Relaxed structures from a DFT study of Zr on Al's site in Al7BN8 (Cm)

They can include metastable forms and reference structures, such as a clean host or a free molecule. Learned potentials proposed many of the starting structures, and made any amorphous part.

A periodic cell (Al104B15N120Zr, atomic moments summing to 0.5 μB), relaxed in r2SCAN:
240
Lattice="9.7746 -9.1373 5.2844 -9.7746 -9.1373 -5.2844 4.8652 -9.1373 -10.5552" pbc="T T T"
Al 0.056 -22.852 -13.136
Al 0.062 -19.79 -13.129
N -1.854 -19.699 -13.077
Al -4.862 -16.736 -13.099
Al 0.071 -16.745 -13.077
Al 0.037 -13.688 -13.132
N -1.828 -16.972 -12.834
N 0.811 -21.323 -12.286
N 0.654 -18.284 -12.257
N -4.221 -15.225 -12.277
Al -2.364 -15.199 -12.258
N 0.814 -15.208 -12.275
B -2.434 -18.288 -12.188
N 2.974 -21.319 -10.674
N 2.968 -15.223 -10.673
N -1.921 -12.159 -10.659
N -1.923 -18.311 -10.608
Al -4.89 -15.222 -10.558
Al 4.866 -15.225 -10.552
Al -0.022 -12.173 -10.555
N 3.106 -24.353 -10.541
Al 0.114 -21.319 -10.531
Al -0.021 -18.281 -10.542
N 3.126 -18.27 -10.53
N -1.762 -15.209 -10.514
Al 0.112 -15.218 -10.52
N 3.126 -12.174 -10.533
N 5.391 -25.898 -9.624
Al 2.477 -22.867 -9.641
N 5.502 -22.817 -9.632
N 0.608 -19.776 -9.63
Al 2.487 -19.764 -9.644
N 5.485 -19.817 -9.631
N 0.599 -16.774 -9.636
Al 2.48 -16.78 -9.645
N -4.281 -16.722 -9.636
Al -2.398 -16.715 -9.637
N 5.484 -16.721 -9.633
N -4.283 -13.722 -9.637
Al -2.402 -13.72 -9.636
N 0.604 -13.668 -9.633
Al 2.484 -13.665 -9.645
N 5.485 -13.727 -9.633
N 0.6 -10.676 -9.636
Al 2.476 -10.688 -9.645
N 5.496 -10.625 -9.634
Al 4.96 -22.847 -7.853
Al 0.066 -19.809 -7.854
Al 4.945 -19.776 -7.852
Al 4.945 -16.757 -7.856
Al 0.062 -16.736 -7.857
Al 9.828 -16.736 -7.853
Al -4.821 -13.691 -7.86
Al 0.065 -13.709 -7.857
Al 4.947 -13.691 -7.855
Al -4.82 -10.672 -7.869
Al 0.064 -10.641 -7.859
N 3.036 -22.968 -7.8
N 7.911 -19.893 -7.79
Al 9.826 -19.802 -7.849
N 3.029 -19.669 -7.801
N 3.028 -16.873 -7.804
N -1.855 -16.62 -7.793
N 7.912 -16.617 -7.796
N -1.852 -13.823 -7.794
N 7.914 -13.836 -7.795
N 3.03 -13.573 -7.804
N -6.737 -10.804 -7.831
N 3.032 -10.775 -7.805
Al 4.953 -10.668 -7.85
N -1.85 -10.526 -7.797
N 3.012 -7.484 -7.788
N 7.902 -22.633 -7.748
N 0.655 -21.319 -6.991
Al 2.496 -21.32 -6.986
N 5.691 -21.303 -7.006
B 7.327 -21.289 -6.978
N 10.418 -21.312 -6.985
N 0.813 -18.272 -7.017
B 2.445 -18.273 -7.003
N 5.533 -18.264 -6.991
Al 7.374 -18.258 -6.974
N 10.58 -18.267 -7.009
N -4.069 -15.224 -7.016
B -2.437 -15.224 -6.995
N 0.651 -15.223 -6.998
Al 2.492 -15.224 -6.992
N 5.698 -15.224 -7.015
B 7.33 -15.226 -6.996
N 10.416 -15.226 -6.989
B -7.319 -12.194 -7.013
N -4.231 -12.178 -6.998
Al -2.39 -12.175 -6.983
N 0.816 -12.174 -7.019
B 2.447 -12.172 -7.003
N 5.536 -12.182 -6.991
Al 7.378 -12.194 -6.971
N -4.052 -9.133 -7.041
B -2.431 -9.131 -7.013
N 0.645 -9.132 -6.986
Al 2.485 -9.138 -6.974
N 5.689 -9.141 -6.989
N 2.973 -18.273 -5.41
N 12.732 -18.272 -5.396
N -1.91 -15.225 -5.398
N 7.861 -15.226 -5.395
N -6.787 -12.21 -5.412
N 2.972 -12.169 -5.415
N -1.929 -9.127 -5.392
N 2.979 -6.088 -5.4
N 3.128 -21.323 -5.26
Al 5.005 -21.312 -5.253
Al 0.122 -18.271 -5.26
Al 4.873 -18.267 -5.277
Al 9.891 -18.267 -5.251
Al 14.62 -18.284 -5.279
Al -0.012 -15.225 -5.283
N 3.13 -15.223 -5.27
Al 5.007 -15.223 -5.259
Al 9.76 -15.226 -5.271
Al -4.887 -12.189 -5.28
N -1.75 -12.18 -5.26
Al 0.124 -12.174 -5.264
Al 4.872 -12.181 -5.277
N -6.556 -9.258 -5.338
Al -4.692 -9.178 -5.285
Al -0.021 -9.128 -5.272
Al 0.11 -6.089 -5.252
N 8.014 -18.263 -5.249
N 8.013 -12.188 -5.244
N 3.124 -9.132 -5.249
Al 5.001 -9.14 -5.236
N 0.609 -19.818 -4.36
Al 2.489 -19.831 -4.383
N 5.491 -19.763 -4.357
Al 7.372 -19.749 -4.356
Al -2.392 -16.78 -4.367
N 5.496 -16.77 -4.361
Al 7.376 -16.775 -4.362
N 0.61 -16.722 -4.366
Al 2.491 -16.717 -4.386
N 10.381 -16.721 -4.35
Al 12.263 -16.713 -4.36
N -4.271 -13.682 -4.359
Al -2.391 -13.67 -4.37
N 0.605 -13.723 -4.372
Al 2.484 -13.723 -4.402
N 5.498 -13.677 -4.362
Al 7.376 -13.678 -4.36
Al -7.263 -10.68 -4.371
Al -2.377 -10.699 -4.356
N 0.604 -10.628 -4.358
Al 2.487 -10.623 -4.363
N -4.351 -7.594 -4.356
Al -2.425 -7.575 -4.36
N 0.604 -7.633 -4.356
Al 2.487 -7.64 -4.364
N 0.605 -4.542 -4.357
Al 2.489 -4.536 -4.369
N 10.374 -13.729 -4.348
N -4.251 -10.704 -4.349
N 5.482 -10.692 -4.343
Al 7.364 -10.715 -4.329
Zr -7.17 -7.586 -4.311
Al 0.076 -16.755 -2.588
Al 9.844 -16.757 -2.573
Al 4.956 -16.732 -2.585
N 3.04 -16.634 -2.554
N 3.035 -13.794 -2.584
Al 0.067 -13.68 -2.594
Al 4.954 -13.707 -2.588
Al 9.838 -13.69 -2.57
Al 0.078 -10.667 -2.575
Al 4.948 -10.646 -2.568
Al 0.063 -7.598 -2.579
Al 4.955 -7.621 -2.574
Al 0.073 -4.577 -2.577
N -1.842 -16.873 -2.523
N 7.928 -16.87 -2.517
N -1.846 -13.574 -2.526
N 7.923 -13.577 -2.512
N -1.836 -10.784 -2.516
N 7.922 -10.791 -2.498
N 3.033 -10.525 -2.518
N 3.037 -7.735 -2.521
N -1.861 -7.485 -2.523
N -1.841 -4.687 -2.516
N 3.036 -4.448 -2.525
Al 2.509 -18.294 -1.752
N 0.811 -15.213 -1.759
B 2.46 -15.165 -1.784
N 0.667 -18.267 -1.714
Al -2.386 -15.223 -1.713
N 5.549 -15.221 -1.722
Al 7.386 -15.223 -1.702
N 10.584 -15.222 -1.723
B 12.215 -15.223 -1.706
B -2.426 -12.184 -1.716
N 0.663 -12.18 -1.715
Al 2.504 -12.177 -1.703
N 5.705 -12.18 -1.729
B 7.338 -12.178 -1.706
Al -2.376 -9.141 -1.698
N 0.82 -9.129 -1.735
B 2.452 -9.131 -1.719
N 5.542 -9.133 -1.711
Al 7.383 -9.134 -1.696
B -2.428 -6.076 -1.71
N 0.657 -6.09 -1.714
Al 2.499 -6.093 -1.702
Al -2.384 -3.038 -1.703
N 0.825 -3.042 -1.737
N 3.005 -15.092 -0.308
N 7.868 -12.179 -0.11
N 2.981 -9.13 -0.12
Al 0.105 -15.194 -0.001
Al 4.891 -15.176 -0.005
N 8 -15.227 0.035
Al 0.011 -12.18 0.005
N 3.141 -12.163 0.027
Al 5.016 -12.166 0.027
Al 9.766 -12.18 0.008
Al 0.136 -9.133 0.025
Al 4.88 -9.131 0.006
N 8.021 -9.133 0.029
N 3.139 -6.096 0.022
Al 5.016 -6.091 0.026
Al 0.136 -3.043 0.022
Al 2.534 -13.666 0.935
N 5.508 -13.706 0.934
Al 7.384 -13.725 0.927
Al 2.5 -10.68 0.92
N 5.504 -10.623 0.929
Al 7.383 -10.621 0.92
Al 2.499 -7.582 0.915
N 5.502 -7.636 0.925
Al 2.501 -4.612 0.916
Al 9.849 -10.646 2.703
N 7.933 -10.528 2.763
B 7.342 -9.132 3.562

A periodic cell (Al41B6N48Zr, charge +1), relaxed in HSE06:
96
Lattice="9.7657 0 0.0055 4.8829 -9.1373 0.0027 -0.0177 0 -10.5579" pbc="T T T"
N 12.856 -6.101 -10.535
N 8.018 -3.021 -10.54
Al 9.892 -3.038 -10.538
N 5.415 -7.642 -9.634
Zr 7.473 -7.641 -9.623
N 10.269 -7.587 -9.629
Al 12.218 -7.582 -9.637
Al 2.488 -4.608 -9.639
N 5.486 -4.553 -9.636
N 10.378 -4.579 -9.626
Al 7.365 -4.482 -9.642
Al 2.485 -1.566 -9.646
N 5.497 -1.569 -9.627
Al 7.372 -1.557 -9.63
N 10.374 -1.486 -9.634
Al 4.954 -4.583 -7.853
Al 9.837 -4.555 -7.851
Al 4.954 -1.521 -7.851
Al 4.906 -7.607 -7.823
Al 9.892 -7.625 -7.788
N 12.764 -7.492 -7.793
N 3.037 -4.709 -7.798
N 7.919 -4.452 -7.8
N 7.924 -1.659 -7.793
Al 9.844 -1.535 -7.848
N 3.034 -1.394 -7.798
N 7.968 -7.761 -7.628
N 5.711 -9.134 -7.004
N 5.541 -6.1 -6.994
N 10.598 -6.077 -6.998
B 12.215 -6.082 -6.98
Al 2.5 -3.056 -6.983
N 5.712 -3.052 -7.016
B 7.333 -3.039 -6.988
N 10.428 -3.046 -6.993
N 5.551 -0.022 -6.978
Al 7.384 -0.021 -6.968
Al 7.378 -6.064 -6.924
B 2.457 -0.019 -6.926
N 12.743 -6.098 -5.404
N 7.858 -3.046 -5.414
N 2.97 -0.028 -5.371
Al 4.875 -6.095 -5.272
N 3.14 -3.058 -5.267
Al 5.014 -3.05 -5.261
Al 9.758 -3.048 -5.281
Al 4.875 -0.014 -5.265
N 8.024 -0.002 -5.252
N 8.021 -6.083 -5.222
Al 9.898 -6.087 -5.241
Al 0.132 -0.005 -5.247
Al 12.26 -7.652 -4.366
N 5.499 -7.59 -4.355
Al 7.378 -7.584 -4.357
N 10.376 -7.645 -4.36
N 5.492 -4.596 -4.361
Al 7.37 -4.587 -4.368
Al 2.499 -4.541 -4.374
N 10.385 -4.538 -4.359
Al 2.486 -1.587 -4.369
N 10.373 -1.557 -4.353
N 5.502 -1.508 -4.358
Al 7.381 -1.491 -4.367
Al 4.963 -7.625 -2.582
Al 9.841 -7.604 -2.584
Al 4.957 -4.55 -2.586
Al 9.843 -4.573 -2.591
Al 4.959 -1.547 -2.59
Al 9.84 -1.517 -2.578
N 12.809 -7.751 -2.517
N 7.921 -7.484 -2.508
N 7.919 -4.68 -2.541
N 3.042 -4.444 -2.525
N 3.039 -1.687 -2.539
N 7.925 -1.385 -2.518
B 7.344 -6.041 -1.77
Al 2.5 -0.041 -1.767
N 5.72 -0.003 -1.762
N 5.713 -6.083 -1.738
N 10.437 -6.089 -1.737
Al 12.273 -6.095 -1.718
B 2.459 -3.067 -1.735
N 5.55 -3.046 -1.713
Al 7.388 -3.034 -1.705
N 10.598 -3.05 -1.734
N 0.664 -0.002 -1.711
B 7.34 -0.002 -1.745
N 7.906 -5.975 -0.207
N 12.709 -9.133 -0.117
N 2.987 -3.081 -0.132
N 3.198 -0.137 -0.058
Al 4.978 -6.071 0.003
Al 9.813 -6.037 -0.029
Al 4.885 -3.055 -0.003
Al 5.09 -0.046 -0.009
Al 9.722 -0.021 -0.011

A periodic cell (Al41B6N48Zr, net moment 1 μB), relaxed in HSE06:
96
Lattice="9.7657 0 0.0055 4.8829 -9.1373 0.0027 -0.0177 0 -10.5579" pbc="T T T"
N 12.857 -6.097 -10.534
N 8.017 -3.036 -10.532
Al 9.89 -3.038 -10.535
Al 2.499 -1.546 -9.651
N 5.396 -7.628 -9.627
Zr 7.468 -7.592 -9.588
N 10.293 -7.599 -9.633
Al 12.223 -7.584 -9.635
Al 2.483 -4.607 -9.637
N 5.502 -4.556 -9.636
N 10.373 -4.576 -9.627
Al 7.403 -4.539 -9.627
N 5.505 -1.571 -9.626
Al 7.378 -1.565 -9.628
N 10.381 -1.485 -9.635
Al 4.967 -4.581 -7.855
Al 9.811 -4.564 -7.854
Al 4.951 -1.517 -7.851
Al 4.909 -7.608 -7.819
Al 9.847 -7.615 -7.802
N 12.767 -7.485 -7.785
N 3.041 -4.716 -7.797
N 7.902 -4.358 -7.753
N 7.926 -1.632 -7.793
Al 9.843 -1.538 -7.847
N 3.036 -1.426 -7.799
N 7.944 -7.851 -7.565
N 5.558 -6.099 -7.002
Al 7.413 -6.074 -6.992
N 10.596 -6.079 -6.998
B 12.216 -6.087 -6.986
Al 2.498 -3.068 -6.984
N 10.425 -3.055 -6.993
N 5.704 -3.04 -7.011
B 7.34 -3.028 -6.987
N 0.815 -0.01 -6.998
N 5.545 -0.012 -6.981
Al 7.378 -0.008 -6.967
B 2.46 -0.029 -6.917
N 12.751 -6.098 -5.404
N 7.858 -3.026 -5.4
Al 4.887 -6.094 -5.283
N 8.017 -6.081 -5.252
N 3.133 -3.062 -5.261
Al 9.756 -3.05 -5.28
Al 5.009 -3.045 -5.263
N 2.968 -0.051 -5.349
Al 4.87 -0.012 -5.267
Al 9.892 -6.089 -5.247
Al 0.126 -0.011 -5.246
N 8.017 0 -5.246
N 5.498 -7.593 -4.363
Al 7.38 -7.588 -4.38
N 10.378 -7.642 -4.36
Al 12.26 -7.648 -4.365
N 5.49 -4.593 -4.369
Al 7.37 -4.584 -4.394
Al 2.498 -4.547 -4.373
N 10.386 -4.543 -4.358
Al 2.483 -1.593 -4.355
N 5.498 -1.505 -4.353
Al 7.378 -1.488 -4.358
N 10.369 -1.561 -4.345
Al 4.965 -7.624 -2.587
Al 9.838 -7.603 -2.583
N 7.916 -4.668 -2.576
Al 4.955 -4.551 -2.592
Al 9.837 -4.577 -2.588
Al 4.958 -1.546 -2.582
Al 9.841 -1.516 -2.57
N 12.811 -7.749 -2.517
N 7.922 -7.496 -2.544
N 3.039 -4.444 -2.525
N 3.037 -1.69 -2.527
N 7.926 -1.384 -2.51
N 5.698 -6.081 -1.755
B 7.347 -6.036 -1.785
Al 2.511 -0.028 -1.751
N 5.727 -0.003 -1.762
N 5.552 -9.135 -1.708
N 10.432 -6.09 -1.725
Al 12.267 -6.095 -1.712
B 2.463 -3.065 -1.729
N 10.598 -3.051 -1.732
N 5.551 -3.048 -1.714
Al 7.392 -3.044 -1.702
B 7.344 -0.005 -1.74
N 7.886 -5.966 -0.31
N 2.993 -3.08 -0.13
N 3.223 -0.119 -0.054
N 7.839 0 -0.12
Al 4.981 -6.067 0
Al 9.775 -6.047 -0.008
Al 4.897 -3.059 0.003
Al 5.089 -0.044 -0.005
Al 9.736 -0.011 -0.004

A periodic cell (Al41B6N48Zr, charge -1), relaxed in HSE06:
96
Lattice="9.7657 0 0.0055 4.8829 -9.1373 0.0027 -0.0177 0 -10.5579" pbc="T T T"
Al 4.898 -3.074 -10.551
Al 9.73 -6.058 -10.538
N 12.87 -6.105 -10.533
N 8.016 -3.079 -10.516
Al 9.888 -3.052 -10.533
Al 2.507 -1.549 -9.658
N 5.393 -7.639 -9.631
Zr 7.467 -7.553 -9.561
N 10.321 -7.616 -9.639
Al 12.234 -7.593 -9.631
Al 2.494 -4.614 -9.633
N 5.517 -4.567 -9.636
Al 7.45 -4.637 -9.565
N 10.392 -4.576 -9.63
N 5.507 -1.577 -9.627
Al 7.382 -1.591 -9.622
N 10.385 -1.495 -9.639
Al 4.992 -4.574 -7.855
Al 9.766 -4.59 -7.867
Al 4.944 -1.506 -7.852
Al 4.927 -7.611 -7.816
Al 9.802 -7.586 -7.821
N 12.784 -7.476 -7.781
N 3.058 -4.723 -7.795
N 7.924 -1.586 -7.792
Al 9.836 -1.551 -7.849
N 3.031 -1.465 -7.806
N 7.88 -4.231 -7.694
N 7.921 -7.939 -7.551
Al 7.465 -6.059 -7.122
N 10.42 -9.128 -6.987
Al 12.254 -9.12 -6.965
N 5.58 -6.099 -7.014
N 10.619 -6.081 -6.998
B 12.228 -6.09 -6.994
Al 2.494 -3.091 -6.987
N 10.421 -3.072 -6.998
N 5.691 -3.013 -7
B 7.342 -2.982 -6.971
N 0.805 -0.034 -6.996
B 2.454 -0.07 -6.925
N 12.767 -6.101 -5.401
N 7.859 -2.997 -5.375
Al 4.907 -6.096 -5.301
N 8.021 -6.083 -5.315
Al 9.892 -6.092 -5.263
N 3.127 -3.071 -5.257
Al 9.754 -3.055 -5.284
Al 5.003 -3.039 -5.262
N 2.969 -0.077 -5.344
Al 0.121 -0.021 -5.25
Al 4.869 -0.01 -5.275
N 12.894 -9.135 -5.237
N 5.502 -7.6 -4.376
Al 7.387 -7.59 -4.429
N 10.383 -7.64 -4.362
Al 12.264 -7.643 -4.364
Al 2.501 -4.558 -4.374
N 5.495 -4.592 -4.38
Al 7.378 -4.588 -4.434
N 10.389 -4.55 -4.359
Al 2.482 -1.603 -4.348
N 10.369 -1.567 -4.341
N 5.493 -1.501 -4.346
Al 7.375 -1.482 -4.341
Al 4.968 -7.632 -2.599
Al 9.837 -7.606 -2.585
N 7.923 -7.515 -2.59
N 7.919 -4.675 -2.613
Al 4.961 -4.559 -2.604
Al 9.837 -4.591 -2.588
Al 4.959 -1.552 -2.576
Al 9.843 -1.526 -2.566
N 12.814 -7.756 -2.517
N 3.043 -4.454 -2.526
N 3.038 -1.702 -2.522
N 7.928 -1.395 -2.495
N 5.693 -6.092 -1.777
B 7.352 -6.056 -1.822
Al 2.519 -0.026 -1.755
N 5.731 -0.01 -1.761
N 10.432 -6.099 -1.713
Al 12.267 -6.104 -1.704
B 2.47 -3.072 -1.725
N 5.557 -3.06 -1.718
Al 7.399 -3.076 -1.691
N 10.6 -3.061 -1.731
N 0.674 -0.004 -1.716
B 7.348 -0.018 -1.731
N 7.88 -5.99 -0.388
N 3.007 -3.088 -0.136
N 3.229 -0.114 -0.057
N 7.846 -0.017 -0.123
Al 4.998 -6.071 -0.006
Al 5.09 -0.047 -0.003
Al 9.74 -0.021 -0.006

A periodic cell (Al41B6N48Zr, charge -2, net moment 1 μB), relaxed in HSE06:
96
Lattice="9.7657 0 0.0055 4.8829 -9.1373 0.0027 -0.0177 0 -10.5579" pbc="T T T"
Al 9.741 -6.043 -10.55
Al 4.888 -3.059 -10.54
N 8.001 -3.07 -10.494
Al 9.872 -3.03 -10.522
Al 5.055 -0.038 -10.547
Al 12.228 -7.579 -9.66
Al 2.486 -4.596 -9.662
N 5.382 -7.62 -9.626
N 10.312 -7.6 -9.639
Zr 7.451 -7.524 -9.553
N 5.512 -4.557 -9.629
N 10.381 -4.559 -9.63
N 5.493 -1.565 -9.605
Al 7.369 -1.583 -9.594
Al 2.495 -1.524 -9.627
N 10.372 -1.476 -9.619
Al 7.447 -4.631 -9.548
Al 9.761 -4.571 -7.864
Al 4.913 -7.592 -7.81
Al 9.797 -7.574 -7.82
N 12.773 -7.471 -7.82
N 3.049 -4.695 -7.834
Al 4.98 -4.562 -7.849
N 7.914 -1.571 -7.762
Al 4.935 -1.492 -7.831
Al 9.826 -1.533 -7.829
N 3.022 -1.446 -7.776
N 7.876 -4.211 -7.678
N 7.916 -7.925 -7.545
Al 7.456 -6.042 -7.111
N 10.415 -9.111 -6.976
N 5.572 -6.084 -7.001
N 10.597 -6.065 -7.013
B 12.228 -6.074 -7.028
Al 2.491 -3.092 -6.968
N 10.416 -3.057 -6.987
N 5.681 -3 -6.986
B 7.342 -2.963 -6.95
N 0.794 -0.015 -6.983
Al 12.25 -9.086 -6.947
B 2.456 -0.058 -6.91
N 12.751 -6.084 -5.533
N 7.859 -2.975 -5.36
Al 9.757 -9.126 -5.255
Al 4.874 -6.081 -5.28
N 8.02 -6.068 -5.306
Al 9.9 -6.077 -5.259
Al 9.759 -3.045 -5.267
N 2.97 -0.067 -5.333
N 12.881 -9.089 -5.212
N 3.115 -3.085 -5.232
Al 4.989 -3.027 -5.247
Al 0.108 -0.002 -5.236
N 5.5 -7.589 -4.367
Al 7.383 -7.576 -4.416
N 10.388 -7.621 -4.354
N 5.494 -4.573 -4.372
Al 7.374 -4.573 -4.421
N 10.394 -4.539 -4.351
Al 12.293 -7.546 -4.309
Al 2.529 -4.623 -4.321
Al 2.479 -1.6 -4.333
N 5.487 -1.487 -4.335
Al 7.372 -1.452 -4.324
N 10.363 -1.55 -4.33
Al 4.923 -7.603 -2.594
Al 9.85 -7.596 -2.578
N 7.928 -7.492 -2.579
N 7.922 -4.669 -2.602
Al 4.918 -4.56 -2.598
Al 9.849 -4.572 -2.58
Al 4.947 -1.544 -2.562
Al 9.83 -1.504 -2.553
N 3.017 -4.308 -2.45
N 3.03 -1.644 -2.508
N 7.919 -1.422 -2.481
N 12.787 -7.876 -2.438
N 5.697 -6.079 -1.763
Al 12.298 -6.089 -1.808
B 7.358 -6.042 -1.817
N 5.547 -9.115 -1.702
Al 7.391 -9.127 -1.739
N 10.444 -6.084 -1.717
N 5.547 -3.057 -1.707
Al 7.389 -3.081 -1.677
B 2.47 -3.022 -1.703
N 10.579 -3.025 -1.712
N 5.71 -0.016 -1.74
B 7.346 -0.036 -1.709
N 7.889 -5.974 -0.382
N 2.998 -3.041 -0.101
N 7.836 -0.032 -0.087
Al 4.981 -6.054 -0.008
N 12.874 -6.088 -0.018
N 3.211 -0.09 -0.034
Al 9.727 -0.006 0.003

A periodic cell (Al41B6N48Zr, charge -3), relaxed in HSE06:
96
Lattice="9.7657 0 0.0055 4.8829 -9.1373 0.0027 -0.0177 0 -10.5579" pbc="T T T"
Al 4.883 -3.063 -10.542
N 7.99 -3.075 -10.485
Al 9.861 -3.023 -10.52
Al 5.042 -0.044 -10.544
Al 12.23 -7.58 -9.696
Al 2.486 -4.593 -9.696
N 5.376 -7.617 -9.627
N 10.31 -7.601 -9.648
Zr 7.441 -7.512 -9.553
N 5.514 -4.561 -9.629
N 10.377 -4.557 -9.639
N 5.486 -1.569 -9.597
Al 7.363 -1.59 -9.579
Al 2.488 -1.515 -9.61
N 10.365 -1.472 -9.611
Al 7.449 -4.638 -9.541
N 12.769 -7.479 -7.859
N 3.047 -4.686 -7.873
Al 9.762 -4.568 -7.87
Al 4.907 -7.587 -7.809
Al 9.797 -7.578 -7.828
Al 4.976 -4.566 -7.849
Al 4.932 -1.495 -7.822
Al 9.824 -1.53 -7.821
N 3.02 -1.447 -7.761
N 7.878 -4.207 -7.672
N 7.912 -1.57 -7.747
N 7.918 -7.928 -7.547
B 12.229 -6.074 -7.071
Al 7.453 -6.041 -7.106
N 10.417 -9.111 -6.976
N 5.568 -6.083 -6.991
N 10.585 -6.065 -7.037
Al 2.495 -3.108 -6.958
N 10.419 -3.058 -6.987
N 5.68 -3.002 -6.982
N 0.793 -0.013 -6.981
Al 12.254 -9.07 -6.937
B 7.349 -2.959 -6.94
B 2.463 -0.061 -6.903
N 12.737 -6.084 -5.628
N 7.867 -2.969 -5.356
Al 4.842 -6.082 -5.254
N 8.032 -6.069 -5.307
Al 9.919 -6.077 -5.264
Al 9.771 -3.05 -5.26
N 2.978 -0.072 -5.332
Al 4.989 -9.135 -5.228
Al 9.769 -9.121 -5.248
N 12.882 -9.065 -5.2
N 3.116 -3.108 -5.219
Al 4.988 -3.032 -5.241
N 5.517 -7.596 -4.369
Al 7.392 -7.576 -4.411
N 10.399 -7.619 -4.356
N 5.511 -4.568 -4.374
Al 7.383 -4.573 -4.415
N 10.406 -4.543 -4.353
Al 12.329 -7.47 -4.266
Al 2.564 -4.699 -4.278
Al 2.483 -1.613 -4.328
N 5.489 -1.489 -4.332
N 10.365 -1.549 -4.328
Al 7.375 -1.439 -4.317
Al 4.872 -7.572 -2.607
Al 9.874 -7.602 -2.578
N 7.944 -7.487 -2.576
N 7.938 -4.675 -2.599
Al 4.869 -4.592 -2.611
Al 9.872 -4.566 -2.581
Al 4.938 -1.558 -2.558
Al 9.821 -1.492 -2.55
N 3.025 -1.607 -2.503
N 7.913 -1.458 -2.475
N 12.759 -7.966 -2.395
N 2.99 -4.219 -2.408
Al 12.337 -6.088 -1.913
N 5.721 -6.08 -1.757
B 7.369 -6.043 -1.817
N 5.537 -9.096 -1.707
Al 7.382 -9.103 -1.738
N 10.463 -6.084 -1.727
N 5.537 -3.078 -1.71
Al 7.38 -3.105 -1.676
B 2.465 -2.981 -1.688
N 10.565 -3.001 -1.701
B 7.34 -0.076 -1.694
N 5.694 -0.042 -1.728
N 7.906 -5.973 -0.381
N 12.875 -6.087 -0.057
N 2.995 -3.014 -0.082
N 7.832 -0.059 -0.069
Al 4.976 -6.052 -0.02
Al 9.776 -6.044 -0.013
N 3.198 -0.083 -0.023
Al 9.721 -0.004 -0.001

A periodic cell (Al41B6N48Zr, charge -4, net moment 1 μB), relaxed in HSE06:
96
Lattice="9.7657 0 0.0055 4.8829 -9.1373 0.0027 -0.0177 0 -10.5579" pbc="T T T"
Al 4.993 -6.083 -10.547
Al 4.873 -3.059 -10.549
N 7.985 -3.094 -10.483
Al 9.856 -3.04 -10.521
N 10.315 -7.624 -9.663
Al 12.244 -7.597 -9.7
Al 2.512 -4.603 -9.698
N 5.396 -7.642 -9.633
N 10.414 -4.554 -9.644
N 5.478 -4.544 -9.633
N 5.492 -1.573 -9.601
Al 7.368 -1.599 -9.587
Al 2.476 -1.516 -9.629
N 10.357 -1.492 -9.616
Zr 7.578 -7.473 -9.532
Al 7.411 -4.674 -9.526
N 12.783 -7.482 -7.858
N 3.054 -4.692 -7.866
Al 9.731 -4.608 -7.895
Al 4.943 -7.58 -7.84
Al 9.8 -7.553 -7.828
Al 4.977 -4.57 -7.847
N 7.913 -1.564 -7.752
N 3.017 -1.458 -7.771
Al 4.929 -1.489 -7.83
Al 9.825 -1.539 -7.827
N 7.861 -4.186 -7.67
N 7.938 -7.944 -7.524
B 12.236 -6.077 -7.064
Al 7.429 -6.04 -7.148
N 10.425 -9.107 -6.981
N 5.546 -6.079 -6.964
N 10.616 -6.065 -7.03
Al 2.486 -3.118 -6.971
N 10.409 -3.077 -7
N 5.672 -2.993 -6.981
N 0.799 -0.022 -6.981
Al 12.26 -9.065 -6.945
B 7.341 -2.95 -6.945
B 2.462 -0.064 -6.908
N 12.736 -6.09 -5.61
N 7.865 -2.967 -5.357
Al 9.769 -9.123 -5.258
N 8.033 -6.069 -5.324
Al 9.92 -6.081 -5.272
Al 9.768 -3.06 -5.273
N 2.98 -0.084 -5.327
N 12.886 -9.071 -5.202
Al 4.838 -6.087 -5.242
N 3.112 -3.114 -5.228
Al 4.984 -3.035 -5.244
Al 0.11 0 -5.236
N 5.524 -7.603 -4.368
Al 7.399 -7.579 -4.421
N 10.4 -7.623 -4.358
N 5.509 -4.567 -4.371
Al 7.382 -4.577 -4.43
N 10.407 -4.547 -4.356
Al 12.331 -7.481 -4.266
Al 2.564 -4.699 -4.28
Al 2.479 -1.621 -4.335
N 10.36 -1.558 -4.338
N 5.489 -1.491 -4.338
Al 7.375 -1.444 -4.32
Al 4.875 -7.571 -2.605
Al 9.876 -7.607 -2.577
N 7.95 -7.495 -2.586
N 7.941 -4.674 -2.619
Al 4.871 -4.606 -2.605
Al 9.871 -4.576 -2.584
Al 4.933 -1.564 -2.565
Al 9.818 -1.501 -2.556
N 3.022 -1.62 -2.523
N 7.912 -1.47 -2.48
N 12.76 -7.976 -2.4
N 2.99 -4.226 -2.413
Al 12.351 -6.097 -1.907
B 7.382 -6.043 -1.813
N 5.532 -9.107 -1.722
Al 7.375 -9.114 -1.742
N 5.737 -6.084 -1.749
N 10.479 -6.09 -1.736
N 5.537 -3.081 -1.716
Al 7.381 -3.118 -1.676
B 2.464 -2.988 -1.691
N 10.56 -3.009 -1.707
N 5.697 -0.051 -1.735
B 7.343 -0.086 -1.693
N 7.955 -5.952 -0.407
N 12.891 -6.102 -0.061
N 2.994 -3.023 -0.095
N 3.186 -0.138 -0.063
N 7.845 -0.074 -0.081
Al 9.798 -6.034 -0.006
Al 5.039 -0.063 0.002
Al 9.748 -0.002 0.003
